Relaxed surfaces of Ca2Si5N8 (Cc)

Miller indices refer to the conventional cell with roughly a = 14.4 Å, b = 5.6 Å, c = 9.7 Å, beta = 112.0°. A slab's termination, or an adsorbate's site, needn't be the most stable one. Unless it was free, the lattice is the bulk crystal's, which may come from another functional.

A (110) slab (8 Ca, 32 N and 20 Si atoms), relaxed in r2SCAN with the first 22 atoms held:
60
Lattice="7.6962 0 0 -3.376 9.0711 0 0 0 25.3543" pbc="T T F"
Si 6.033 1.243 11.07
Si 0.672 3.298 11.1
Ca 3.017 7.187 11.071
Si -1.026 7.83 11.124
N 0.341 5.024 11.152
N 1.971 0.467 11.297
N 4.477 1.911 11.463
Ca 5.525 4.352 11.581
N 6.901 0.369 12.295
Si 0.796 0.885 12.583
N 1.017 2.615 12.684
Si 0.531 5.856 12.708
N -0.566 7.207 12.67
N 2.152 6.21 13.076
Ca 3.672 2.267 13.688
N 4.645 4.693 13.735
N -0.227 4.791 13.913
N 1.392 0.23 14.089
Si 0.779 3.41 14.231
Si 3.099 5.314 14.227
Si -0.896 7.951 14.196
Ca 2.762 8.487 14.305
N 1.534 8.017 7.474
Si 2.643 6.919 7.89
N 4.284 6.932 7.927
Ca 5.793 2.913 8.568
N -0.944 5.303 8.585
N 3.388 1.021 8.902
N 1.917 5.618 8.879
Si 1.107 8.79 8.922
Si 5.261 5.996 8.993
Ca -2.755 9.058 9.014
Si 2.812 4.323 9.435
N 4.411 4.524 9.468
Si 0.283 5.884 9.551
N 5.983 0.184 9.694
N 0.345 7.549 10.058
N 2.123 3.046 10.212
N -2.368 7.005 10.436
Si 3.12 1.575 10.47
N -0.707 2.577 10.492
N 2.267 3.944 14.846
Si -1.737 5 14.786
N 0.541 8.326 14.935
N -1.678 6.748 15.252
N 0.134 2.287 15.357
N 5.104 1.644 15.567
N 3.228 6.363 15.644
Si 1.135 0.949 15.747
Si 4.595 7.177 16.012
Si 4.057 0.41 16.209
Si 6.393 2.584 16.33
N 5.951 4.22 16.275
Ca 0.885 6.475 16.325
N 2.58 1.197 16.53
N 4.37 8.766 16.527
Ca 3.615 3.328 16.7
Si 6.344 0.344 17.439
N 1.585 8.509 17.379
N 6.618 1.889 17.869

A (110) slab (8 Ca, 32 N and 20 Si atoms), relaxed in r2SCAN with the first 22 atoms held:
60
Lattice="7.6962 0 0 -3.376 9.0711 0 0 0 25.2536" pbc="T T F"
Si 6.033 1.243 11.07
Si 0.672 3.298 11.1
Ca 3.017 7.187 11.071
Si -1.026 7.83 11.124
N 0.341 5.024 11.152
N 1.971 0.467 11.297
N 4.477 1.911 11.463
Ca 5.525 4.352 11.581
N 6.901 0.369 12.295
Si 0.796 0.885 12.583
N 1.017 2.615 12.684
Si 0.531 5.856 12.708
N -0.566 7.207 12.67
N 2.152 6.21 13.076
Ca 3.672 2.267 13.688
N 4.645 4.693 13.735
N -0.227 4.791 13.913
N 1.392 0.23 14.089
Si 0.779 3.41 14.231
Si 3.099 5.314 14.227
Si -0.896 7.951 14.196
Ca 2.762 8.487 14.305
N 1.507 7.925 7.509
Si 2.591 6.763 7.883
N 4.228 6.948 7.968
N 3.647 2.419 8.248
Ca 5.916 3.184 8.459
N -0.972 5.404 8.589
N 1.914 5.369 8.718
N 3.37 1.147 8.904
Si 1.145 8.762 8.906
Ca -2.881 9.037 8.987
Si 2.953 3.927 9.109
Si 5.212 6.031 9.052
Si 0.35 5.845 9.491
N 4.386 4.625 9.586
N 5.951 0.185 9.713
N 0.351 7.571 10.036
N 2.127 3.041 10.3
N -0.714 2.577 10.502
N -2.39 7.092 10.454
Si 3.06 1.626 10.59
N 2.261 3.936 14.846
Si -1.736 5.043 14.78
N 0.524 8.359 14.972
N -1.697 6.762 15.262
N 0.135 2.279 15.362
N 5.048 1.659 15.58
N 3.215 6.364 15.648
Si 1.13 0.915 15.716
Si 3.995 0.431 16.245
Si 6.355 2.571 16.163
N 5.961 4.19 16.279
Ca 0.904 6.512 16.323
Si 4.611 7.084 16.252
N 2.54 1.249 16.548
N 4.332 8.811 16.485
Ca 3.57 3.455 16.647
Si 6.351 0.482 17.321
N 1.57 8.65 17.437

A (001) slab (8 Ca, 32 N and 20 Si atoms), relaxed in r2SCAN with the first 30 atoms held:
60
Lattice="5.5994 0 0 -2.7997 7.1689 0 0 0 32.4034" pbc="T T F"
Si 2.819 1.937 11.997
Ca -1.478 5.354 12.544
N 2.745 3.495 12.594
N -0.079 0.335 13.147
N 0.781 5.291 13.195
N 2.704 0.812 13.318
Si 1.165 6.85 13.747
Si 1.713 3.996 13.881
Si 1.174 1.029 14.196
N 0.875 2.652 14.599
N 2.782 4.606 15.097
Ca 4.179 2.684 15.275
N 1.386 7 15.473
N -1.445 7.091 15.527
Si 2.813 6.073 15.919
Si 2.781 0.124 16.485
Ca 1.478 3.542 17.032
N 2.855 1.683 17.082
N 2.879 5.692 17.634
N -0.781 3.479 17.682
N 0.095 6.169 17.805
Si -1.165 5.038 18.234
Si 3.887 2.184 18.368
Si 1.626 6.385 18.684
N 4.724 0.84 19.087
N 2.817 2.794 19.585
Ca 1.42 0.872 19.763
N -1.386 5.188 19.961
N 1.445 5.278 20.015
Si 2.787 4.261 20.406
Si 1.823 3.511 7.975
N 2.229 5.062 8.44
Ca 1.222 7.138 8.395
N -1.098 7.001 8.647
N 2.999 2.356 8.697
N 0.411 2.566 8.738
Si 1.617 1.386 9.283
Si -2.009 5.736 9.378
Si 4.456 2.893 9.601
N -1.075 4.5 10.092
N 2.591 6.452 10.599
Ca 1.281 4.488 10.876
N 1.454 1.512 11.005
N 4.274 1.801 10.992
Si -0.05 0.726 11.446
Si 0.015 5.477 20.984
Ca 4.131 1.721 21.562
N -0.039 7.028 21.611
N 2.715 3.869 22.092
N 0.797 1.65 22.198
N -0.094 4.351 22.297
Si 1.151 3.218 22.747
Si 1.684 0.335 22.905
Si -1.632 4.542 23.2
N -2.01 6.167 23.476
N 2.876 0.892 24.102
Ca 1.305 5.988 24.053
N 1.481 3.44 24.434
N 4.156 3.497 24.539
Si 2.858 2.473 24.569

A (11-1) slab (12 Ca, 48 N and 30 Si atoms), relaxed in r2SCAN with the first 34 atoms held:
90
Lattice="7.6962 0 0 2.2833 9.7844 0 0 0 29.2332" pbc="T T F"
N 6 6.761 12.155
N 5.093 9.417 12.294
N 1.392 2.16 12.395
N 7.767 4.558 12.371
N 4.953 4.313 12.886
Ca 3.488 6.417 12.875
Ca 6.138 1.583 13.008
Si 6.331 5.267 13.022
Si 6.19 8.289 13.039
Si 2.48 1.069 13.198
N 7.811 8.783 13.165
Si 1.036 3.565 13.425
N 3.905 1.87 13.544
Si 3.996 3.505 14.08
N 2.44 4.28 14.061
N 2.608 7.842 14.524
N 5.432 8.02 14.624
Si 8.758 8.63 14.615
N 1.696 0.62 14.704
N 7.631 2.966 14.682
N 6.676 5.522 14.728
N 6.654 0.446 15.247
Si 3.92 8.717 15.152
Si 8.009 1.423 15.436
N 4.864 3.409 15.582
Si 6.456 3.999 15.554
Si 6.438 7.014 15.623
Ca 4.356 0.849 15.729
Ca 1.635 5.757 15.764
N 7.916 7.76 15.842
N 3.963 8.839 16.939
N 0.773 1.71 17.078
N 7.051 4.237 17.179
N 5.73 6.635 17.155
N 7.161 7.373 7.483
N 2.212 2.691 7.621
N 5.448 9.775 7.73
Ca 4.969 4.08 7.918
Ca 2.931 9.045 8.036
N 6.901 2.62 8.07
Si 6.768 8.838 8.261
Si 0.784 2.999 8.359
N 2.236 6.657 8.385
Si 8.282 6.654 8.416
Si 3.031 1.486 8.536
N 8.274 9.655 8.629
Si 6.031 1.516 9.158
N 4.449 2.211 9.216
N 4.721 5.716 9.693
Si 3.173 6.499 9.843
N 1.943 0.915 9.929
N 7.574 6.032 9.89
N 6.084 8.359 9.938
N 1.022 3.443 10.014
Si 5.996 6.658 10.327
N 3.314 8.127 10.426
Si 4.662 9.144 10.609
N 6.847 1.387 10.746
Si 0.77 1.903 10.788
Si 8.523 4.948 10.847
Ca 8.66 8.716 10.84
Ca 3.676 3.588 10.969
N 2.347 5.607 11.072
Si 1.893 0.581 17.744
Ca 3.907 3.656 17.679
Ca 9.14 8.593 17.655
N 2.932 6.343 17.761
Si 4.286 7.366 17.848
N 3.493 1.1 17.961
Si 8.108 3.092 18.028
Si 6.731 5.676 18.198
N 1.769 3.942 18.485
N 8.071 6.416 18.929
Si 1.912 5.601 18.965
N 0.997 0.206 19.098
N 5.833 0.115 19.467
Si 4.286 0.908 19.512
N 5.632 5.026 19.498
N 7.339 2.559 19.644
N 4.568 7.615 19.651
Si 5.875 3.369 19.869
N 4.466 2.586 19.983
Si 7.345 0.667 20.064
Si 4.322 6.022 20.256
N 2.806 5.379 20.464
Si 4.055 9.293 20.471
Ca 2.246 2.987 20.63
Ca 7.145 8.078 20.569
N 3.329 0.133 20.705
N 2.675 9.726 21.441

A (11-2) slab (12 Ca, 48 N and 30 Si atoms), relaxed in r2SCAN with the first 38 atoms held:
90
Lattice="7.6962 0 0 0.2464 12.7904 0 0 0 26.7715" pbc="T T F"
Ca 1.635 7.737 11.233
N 3.963 11.035 11.17
N 5.528 0.498 11.35
N 7.631 4.745 11.273
Si 4.154 12.782 11.418
Si 6.456 6.029 11.696
N 4.864 5.492 11.942
Ca 1.451 10.985 11.966
N 1.696 2.577 12.171
N 5.73 9.072 12.194
Si 0.313 3.596 12.55
Si 4.294 9.974 12.532
N 6.654 2.619 12.74
Si 6.475 0.898 12.752
N 2.917 9.038 12.763
N 0.324 0.134 12.963
N 3.149 0.335 12.989
Ca 4.356 3.173 13.036
N 7.051 6.857 13.114
Si 1.637 1.18 13.218
Si 6.695 8.546 13.543
Ca 4.101 6.551 13.898
N 0.403 9.447 13.866
N 0.773 4.475 13.965
N 4.639 10.848 14.019
N 5.633 0.55 14.215
Si 1.959 8.736 14.173
Si 0.443 6.146 14.267
N 1.868 7.018 14.288
Si 4.401 12.567 14.292
N 1.68 1.961 14.83
N 5.594 8.461 14.933
Ca 7.294 11.453 14.892
N 3.491 4.214 15.01
Si 1.87 3.708 15.078
Si 4.419 9.745 15.356
Ca 6.864 1.911 15.626
N 2.827 9.208 15.602
N 5.703 7.366 7.628
N 7.771 9.563 7.752
Si 6.356 8.821 7.993
Ca 3.386 6.93 8.261
N 0.186 5.579 8.559
N 4.038 11.672 8.563
Si 6.333 6.254 8.795
N 5.045 5.209 9.134
Si 1.09 9.958 9.052
Si 2.672 12.432 9.121
N 2.63 9.148 9.247
N 1.195 11.716 9.217
N 5.49 9.513 9.373
Ca 6.488 11.796 9.414
Si 3.921 10.235 9.485
N 1.177 3.119 9.568
Si 1.043 4.812 9.812
Ca 6.21 2.995 10.117
N 2.478 5.725 10.202
N 2.795 0.787 10.31
N 6.638 7.151 10.379
Si 2.405 2.479 10.536
Si 4.017 4.956 10.485
N 0.252 9.625 10.575
N 3.901 3.258 10.697
Si 6.461 8.845 10.658
N 7.325 6.279 15.855
N 3.675 12.741 15.86
Si 2.043 0.929 16.173
N 4.55 6.383 16.306
Si 5.929 7.351 16.287
Si 7.232 4.722 16.448
Si 4.313 4.712 16.469
N 0.908 12.788 16.514
N 1.027 3.978 16.613
Ca 2.321 6.974 16.641
N 5.866 3.854 16.679
N 5.028 10.575 16.811
Ca 2.082 10.664 17.324
Si 4.62 12.261 17.287
N 5.752 0.442 17.55
N 6.457 8.178 17.642
Si 6.359 9.793 17.607
N 2.442 1.839 17.693
N 3.462 4.353 17.912
Si 2.003 3.533 18.044
N 7.548 10.832 17.991
Si 7.549 12.567 17.957
Ca 4.863 2.462 18.409
N 3.439 12.178 18.553
Si 1.978 0.511 18.725
N 0.448 0.439 19.281
